Relaxed crystal structures

La2Ir3Ge (R-3m), relaxed in PBE:
{"group": "R-3m", "cell": {"a": 5.708, "c": 12.381}, "sites": [["La", "6c", 0, 0, 0.3746], ["Ir", "9d", 0.5, 0, 0.5], ["Ge", "3a", 0, 0, 0]]}

La2Ir3Be (R-3m), relaxed in PBE:
{"group": "R-3m", "cell": {"a": 5.638, "c": 11.971}, "sites": [["La", "6c", 0, 0, 0.371], ["Ir", "9d", 0.5, 0, 0.5], ["Be", "3a", 0, 0, 0]]}

La2MgIr3 (R-3m), relaxed in PBE:
{"group": "R-3m", "cell": {"a": 5.74, "c": 12.571}, "sites": [["La", "6c", 0, 0, 0.3724], ["Ir", "9d", 0.5, 0, 0.5], ["Mg", "3a", 0, 0, 0]]}

La2NiIr3 (R-3m), relaxed in PBE:
{"group": "R-3m", "cell": {"a": 5.498, "c": 12.792}, "sites": [["La", "6c", 0, 0, 0.3741], ["Ir", "9d", 0.5, 0, 0.5], ["Ni", "3a", 0, 0, 0]]}

La2Ir3Al (R-3m), relaxed in PBE:
{"group": "R-3m", "cell": {"a": 5.751, "c": 12.202}, "sites": [["La", "6c", 0, 0, 0.3714], ["Ir", "9d", 0.5, 0, 0.5], ["Al", "3a", 0, 0, 0]]}
